Relaxed surfaces of CrZr15N18O6 (R3)

Miller indices refer to the conventional cell with roughly a = 14.2 Å, c = 8.8 Å. A slab's termination, or an adsorbate's site, needn't be the most stable one. Unless it was free, the lattice is the bulk crystal's, which may come from another functional.

A (0001) slab (4 Cr, 72 N, 24 O and 60 Zr atoms), relaxed in r2SCAN with the first 74 atoms held:
160
Lattice="14.2504 0 0 7.1252 12.3412 0 0 0 25.8499" pbc="T T F"
N 10.962 5.92 10.663
N 17.893 6.534 10.663
N 13.896 12.229 10.663
O 3.902 0.009 10.803
O 12.292 3.375 10.803
O 5.182 8.958 10.803
N 5.486 2.901 10.966
N 8.995 3.3 10.966
N 6.895 6.139 10.966
Zr 7.315 1.939 11.144
Zr 5.148 5.037 11.144
Zr 8.914 5.365 11.144
Cr 14.25 8.227 11.131
Zr 16.022 5.521 11.312
Zr 11.021 8.046 11.312
Zr 15.708 11.115 11.312
Zr 3.58 2.063 11.448
Zr 10.673 2.069 11.448
Zr 7.122 8.209 11.448
Zr 14.052 2.188 11.668
Zr 12.75 5.402 11.693
Zr 17.448 8.341 11.693
Zr 12.554 10.94 11.693
Zr 19.58 11.075 11.668
Zr 9.119 11.419 11.668
N 12.383 0.815 11.949
N 1.64 1.209 11.949
N 7.353 10.317 11.949
O 9.027 0.752 12.108
O 3.263 4.147 12.108
O 9.085 7.442 12.108
N 14.568 4.25 12.193
N 10.647 9.941 12.193
N 17.536 10.491 12.193
N 15.855 7.234 12.477
N 12.588 7.335 12.477
N 14.308 10.113 12.477
N 7.102 2.49 13.373
N 5.731 4.946 13.373
N 8.543 4.905 13.373
N 3.837 1.806 13.6
N 10.768 2.42 13.6
N 6.771 8.116 13.6
O 12.307 4.844 13.74
O 18.152 8.236 13.74
O 12.292 11.602 13.74
N 14.02 2.026 13.902
N 19.736 11.129 13.902
N 8.995 11.528 13.902
Zr 12.273 0.923 14.081
Zr 1.788 1.251 14.081
Cr 7.125 4.114 14.067
Zr 7.315 10.167 14.081
Zr 8.897 1.407 14.248
Zr 3.895 3.932 14.248
Zr 8.583 7.001 14.248
Zr 14.247 4.095 14.385
Zr 10.673 10.297 14.385
Zr 17.831 10.291 14.385
Zr 5.624 1.288 14.63
Zr 10.323 4.227 14.63
Zr 5.428 6.826 14.63
Zr 12.455 6.962 14.604
Zr 16.245 7.305 14.604
Zr 14.052 10.416 14.604
N 14.478 6.203 14.885
N 12.383 9.043 14.885
N 15.89 9.437 14.885
O 10.388 0.034 15.045
O 1.96 3.328 15.045
O 9.027 8.98 15.045
N 7.443 0.136 15.129
N 3.522 5.828 15.129
N 10.411 6.377 15.129
N 1.434 0.825 7.534
N 12.819 0.829 7.534
N 7.123 10.687 7.534
N 14.008 4.092 7.819
N 17.953 10.086 7.819
N 10.79 10.505 7.819
N 12.576 7.087 7.889
N 16.075 7.347 7.889
N 14.1 10.248 7.889
Cr 0 0 8.103
O 5.242 0.734 8.052
O 10.994 4.173 8.052
O 5.14 7.435 8.052
Zr 14.395 6.095 8.259
Zr 12.332 9.169 8.259
Zr 16.025 9.419 8.259
Zr 15.602 2.842 8.467
Zr 8.91 9.75 8.467
Zr 18.239 12.091 8.467
Zr 3.252 0.097 8.644
Zr 12.541 2.767 8.644
Zr 10.823 6.135 8.636
Zr 17.776 6.306 8.636
Zr 5.584 9.477 8.644
Zr 14.152 12.242 8.636
N 7.436 2.082 8.933
Zr 5.286 2.765 8.862
Zr 9.213 3.195 8.862
N 5.211 4.86 8.933
N 8.729 5.399 8.933
Zr 6.877 6.381 8.862
O 16.2 4.895 9.246
O 10.39 8.205 9.246
O 16.161 11.582 9.246
N 10.619 1.721 9.273
N 3.306 2.284 9.273
N 7.45 8.336 9.273
N 14.266 1.911 9.557
N 8.772 11.372 9.557
N 19.713 11.4 9.557
N 14.213 6.61 10.407
N 15.67 9.004 10.407
N 12.868 9.069 10.407
N 8.693 3.114 15.413
N 5.475 3.256 15.413
N 7.207 5.972 15.413
N 1.669 0.924 16.235
N 12.616 0.983 16.235
N 7.091 10.434 16.235
N 13.94 3.991 16.511
N 18.075 10.077 16.511
N 10.736 10.615 16.511
O 5.195 0.694 16.561
O 11.052 4.152 16.561
O 5.129 7.496 16.561
N 12.643 6.945 16.927
N 16.164 7.477 16.927
N 13.944 10.26 16.927
Zr 14.496 5.983 16.953
Zr 12.184 9.137 16.953
Zr 16.071 9.563 16.953
Zr 7.229 0.086 17.195
Zr 15.804 2.836 17.189
Zr 3.586 6.038 17.195
Zr 10.561 6.217 17.195
Zr 8.805 9.577 17.189
Zr 18.142 12.269 17.189
Zr 3.122 0.23 17.35
Zr 12.491 2.588 17.35
Zr 5.764 9.523 17.35
Zr 5.34 2.958 17.533
Zr 9.019 3.146 17.533
Zr 7.017 6.238 17.533
Cr 0 0 17.7
O 16.247 4.881 17.731
O 10.354 8.171 17.731
O 16.15 11.63 17.731
N 7.243 2.075 17.933
N 5.301 5.031 17.933
N 8.832 5.235 17.933
N 10.606 1.846 17.994
N 3.421 2.233 17.994
N 7.349 8.262 17.994
N 14.266 1.648 18.285
N 8.544 11.504 18.285
N 19.941 11.531 18.285

A (40-41) slab (4 Cr, 72 N, 24 O and 60 Zr atoms), relaxed in r2SCAN with the first 73 atoms held:
160
Lattice="14.2504 0 0 7.1252 12.4458 0 0 0 25.8376" pbc="T T F"
N 7.353 0.215 10.685
O 17.513 6.287 10.739
N 7.183 12.095 10.668
N 8.765 9.598 10.826
N 3.286 0.042 10.931
N 8.73 2.829 10.863
O 1.96 3.245 10.937
N 14.568 6.242 10.864
N 5.463 2.862 10.957
Zr 12.554 0.662 11.189
Zr 1.458 1.08 11.229
Zr 3.895 4.197 11.244
Zr 14.44 10.599 11.249
Zr 5.329 0.731 11.309
Zr 5.148 7.492 11.26
Zr 14.247 4.122 11.442
Cr 7.125 4.428 11.355
Zr 10.706 10.353 11.466
Zr 17.799 10.355 11.472
Zr 9.119 0.844 11.633
Zr 10.323 3.934 11.648
Zr 8.914 7.6 11.57
Zr 6.927 10.187 11.656
Zr 12.75 7.094 11.786
Zr 16.022 7.493 11.773
O 12.307 4.978 11.936
N 8.543 5.344 11.873
N 5.731 5.358 11.911
N 10.962 8.237 11.934
N 13.896 2.06 12.066
N 12.611 11.085 12.098
O 11.027 1.968 12.226
N 6.895 8.024 12.242
N 17.893 8.44 12.514
N 14.227 8.677 12.505
N 16.12 11.217 12.474
O 19.417 11.395 12.491
N 3.522 3.992 13.324
O 1.902 0.982 13.359
N 5.258 1.154 13.366
N 7.183 3.78 13.58
N 14.478 4.346 13.597
N 8.765 1.284 13.737
O 10.388 10.419 13.651
N 10.411 4.173 13.843
N 15.855 6.96 13.775
O 9.085 7.376 13.849
N 7.443 10.373 13.776
N 12.588 6.993 13.869
Zr 5.428 4.793 14.101
Zr 8.583 5.211 14.14
Zr 14.44 2.284 14.161
Zr 12.455 4.862 14.221
Zr 11.021 8.328 14.156
Zr 12.273 11.623 14.172
Cr 14.25 8.559 14.267
Zr 3.548 2.04 14.383
Zr 10.706 2.038 14.378
Zr 7.122 8.253 14.354
Zr 16.245 4.976 14.545
Zr 16.039 11.731 14.482
Zr 6.927 1.872 14.568
Zr 17.448 8.065 14.56
Zr 19.875 11.225 14.698
Zr 8.897 11.625 14.685
O 19.432 9.109 14.848
N 12.856 9.489 14.823
N 15.669 9.475 14.785
N 18.087 12.368 14.846
N 12.611 2.771 15.01
N 6.771 6.191 14.978
O 3.902 6.099 15.138
N 14.02 12.155 15.154
N 12.393 5.195 7.548
O 8.947 5.152 7.627
N 10.723 8.211 7.597
N 7.321 8.4 7.726
O 10.486 2.066 7.939
N 14.309 8.084 7.851
N 15.951 5.393 7.979
N 17.611 8.34 8.02
O 16.197 11.54 7.966
N 7.417 2.042 8.11
N 19.949 11.213 8.232
Zr 10.716 6.202 8.289
N 8.409 11.309 8.258
Zr 11.056 0.158 8.445
Zr 7.457 6.473 8.431
Zr 5.372 8.914 8.424
Zr 15.771 9.386 8.367
Zr 12.2 3.393 8.494
Zr 12.493 8.872 8.483
Zr 7.291 0.031 8.63
Zr 14.077 6.019 8.608
Zr 17.669 6.296 8.632
Zr 9.1 9.104 8.616
Zr 8.913 3.331 8.771
Zr 16.041 3.455 8.823
Cr 7.012 12.123 8.809
O 5.095 0.781 8.878
Zr 10.291 12.366 8.893
N 1.683 1.333 8.998
Zr 5.665 2.931 8.951
N 3.911 4.074 8.98
N 12.808 1.187 9.09
N 5.504 6.915 9.199
N 13.886 10.443 9.19
O 10.963 10.351 9.314
N 14.045 3.866 9.369
N 10.784 4.3 9.626
N 7.089 4.536 9.631
N 9.002 7.128 9.552
O 12.286 7.185 9.605
O 16.156 9.303 10.444
N 19.502 9.476 10.432
N 17.754 12.291 10.388
N 14.224 0.358 15.248
N 3.655 0.101 15.449
N 1.898 2.907 15.378
O 5.162 3.075 15.417
O 9.064 5.182 16.223
N 10.665 8.14 16.211
N 12.351 5.262 16.276
N 14.265 7.924 16.416
N 7.344 8.532 16.445
O 10.383 2.032 16.508
N 7.468 1.965 16.632
N 15.892 5.462 16.607
N 8.617 11.167 16.707
N 17.464 8.342 16.76
N 19.639 11.037 16.805
Zr 11.045 0.049 16.922
Zr 15.602 9.364 16.899
O 16.257 11.646 16.889
Cr 14.349 0.272 17.02
Zr 5.316 8.908 16.981
Zr 12.298 3.276 17.207
Zr 3.685 6.08 17.218
Zr 7.282 6.395 17.237
Zr 12.526 8.941 17.155
Zr 14.096 12.358 17.185
Zr 13.92 5.942 17.344
Zr 9.201 9.008 17.339
Zr 8.847 3.506 17.371
Zr 15.995 3.457 17.384
Zr 10.334 12.224 17.422
Zr 5.579 2.998 17.502
N 1.439 1.148 17.624
N 12.94 1.065 17.59
Zr 10.666 6.143 17.565
N 3.762 4.053 17.83
N 13.934 10.371 17.764
O 5.179 0.86 17.88
N 5.409 7.018 17.874
N 7.047 4.313 17.998
O 10.874 10.33 17.95
N 14.068 3.97 18.065
N 10.639 4.162 18.235
N 8.983 7.185 18.256
O 12.391 7.184 18.289

A (10-11) slab (2 Cr, 36 N, 12 O and 30 Zr atoms), relaxed in r2SCAN with the first 34 atoms held:
80
Lattice="8.7359 0 0 -2.8872 8.2449 0 0 0 28.0922" pbc="T T F"
N 0.445 0.587 11.337
O -0.517 4.911 11.27
Zr -0.215 2.759 11.42
N 1.866 3.179 11.399
N 6.3 2.862 11.48
N 3.935 5.148 11.498
Zr 2.638 1.125 11.661
N 3.981 8.062 12.74
N 6.255 6.408 12.764
Cr 5.743 8.096 12.845
Zr -0.212 6.434 12.887
O 3.95 2.209 13.003
Zr 2.937 4.135 13.093
O 1.919 6.093 13.184
N 2.123 0.12 13.422
Zr 6.158 1.893 13.369
N -0.494 2.077 13.364
N 1.924 3.106 14.725
N -0.504 5.377 14.705
Zr 3.255 7.108 14.67
N 3.991 5.013 14.79
Zr 3.123 1.299 14.937
Zr 6.039 5.58 14.879
N 5.241 0.753 15.025
O 6.321 3.34 14.974
N 5.26 7.516 15.036
Zr -0.13 3.263 15.136
N 2.295 0.009 16.375
Zr 2.743 4.194 16.373
O 2.229 6.43 16.468
N 7.986 1.776 16.603
Zr 5.832 2.095 16.692
Zr 0.044 6.195 16.696
N 3.721 2.413 16.787
N 1.009 0.951 7.648
N 5.235 1.287 7.582
N 4.723 6.999 7.555
Zr 0.409 2.941 7.689
N -0.697 4.782 7.825
Zr 3.131 1.326 7.888
N 2.321 3.321 7.917
Zr 6.019 5.389 7.886
O 0.549 7.518 7.99
Zr 2.766 7.456 8.037
Zr 8.527 0.004 9.014
N 5.167 4.101 9.179
Zr 0.014 6.102 9.312
Zr 5.846 2.042 9.402
O -0.678 2.258 9.361
N 2.149 5.86 9.441
N -2.126 6.465 9.554
N 6.408 0.016 9.794
O 3.7 1.791 9.83
Zr 3.075 4.025 9.768
Zr 5.957 4.939 11.013
Zr 2.675 6.929 11.18
N 0.621 7.506 11.177
Zr -2.697 8.175 16.861
O 6.622 5.922 17.01
N 0.673 4.164 17.071
Zr 3.07 0.856 18.149
O 5.34 0.852 18.397
Zr -0.067 2.913 18.446
N 3.59 4.878 18.407
N 6.544 3.413 18.561
N 0.506 6.966 18.616
N 4.891 7.378 18.604
Zr 2.75 6.992 18.656
N 1.046 1.087 18.778
Zr 5.665 5.345 18.999
N 3.431 2.374 19.64
Cr 3.155 3.993 19.866
Zr 5.626 2.34 20.018
N 1.304 4.12 20.032
Zr 8.717 0.043 20.103
Zr 0.535 6.021 20.415
O -1.841 6.484 20.374
O 7.393 1.521 20.604
N 2.304 6.827 20.605
N 4.76 4.249 20.654

A (11-20) slab (2 Cr, 36 N, 12 O and 30 Zr atoms), relaxed in r2SCAN with the first 33 atoms held:
80
Lattice="8.7359 0 0 2.9614 8.2971 0 0 0 28.1497" pbc="T T F"
N 1.924 2.966 11.34
Zr 8.606 3.401 11.411
N 8.242 1.272 11.545
Zr 5.6 7.62 11.51
N 9.407 5.488 11.568
Zr 6.158 1.184 11.706
N 3.407 7.068 11.813
N 6.468 6.216 12.853
Zr 3.123 2.24 13.009
N 3.721 4.4 12.977
Zr 5.832 4.158 13.204
N 9.829 7.894 13.183
Cr 2.856 8.001 13.207
N 2.123 0.338 13.265
N 7.986 3.921 13.435
Zr 8.561 5.979 13.397
N 5.241 2.042 13.524
N 3.368 7.082 14.625
Zr 5.636 7.201 14.665
N 8.148 1.306 14.812
N 2.295 2.834 14.847
Zr 6.142 0.785 14.979
Zr 3.052 4.828 14.995
N 9.783 5.354 15.077
O 7.767 7.286 15.109
Zr 8.929 3.286 15.201
O 5.332 5.038 15.167
Zr 0.19 0.196 16.405
O 5.116 1.997 16.47
N 5.345 8.241 16.493
N 7.714 4.277 16.729
Zr 2.932 2.075 16.788
Zr 8.786 6.222 16.755
N 6.475 2.869 7.672
N 5.056 5.608 7.693
N 8.251 6.979 7.713
Zr 8.49 2.81 7.823
O 1.903 3.222 7.834
Zr 5.922 0.665 8.007
Zr 3.198 4.89 8.05
O 8.26 0.859 8.126
N 3.96 1.069 8.057
Zr 6.165 7.34 8.176
Zr 6.031 4.233 9.114
O 2.223 6.158 9.285
N 8.269 4.042 9.387
Zr 2.891 1.974 9.493
N 1.865 0.099 9.615
N 3.942 3.968 9.645
Zr 8.774 6.216 9.575
O 6.673 6.334 9.922
N 6.292 0.01 9.954
Zr 11.5 8.217 10.003
O 3.94 1.022 11.237
O 6.293 3.304 11.228
Zr 2.707 4.912 11.264
N 9.857 8.115 16.85
Zr 5.637 4.006 16.974
O 9.487 2.155 17.122
N 3.407 4.18 17.065
Zr 5.686 0.75 18.41
N 7.774 7.102 18.447
O 3.499 7.371 18.414
O 9.77 5.176 18.513
N 5.389 5.377 18.612
Zr 5.746 7.608 18.588
N 3.562 1.351 18.697
Zr 8.499 3.425 18.739
N 6.396 2.896 18.784
Zr 3.26 5.181 19.074
Cr 5.908 4.203 19.811
N 0.771 2.158 19.983
N 6.658 0.153 20.073
Zr 9.048 6.401 20.103
Zr 2.984 8.151 20.244
N 7.482 4.754 20.356
Zr 2.664 1.787 20.459
N 4.337 3.838 20.452
N 2.33 6.226 20.624
N 5.157 8.147 20.571
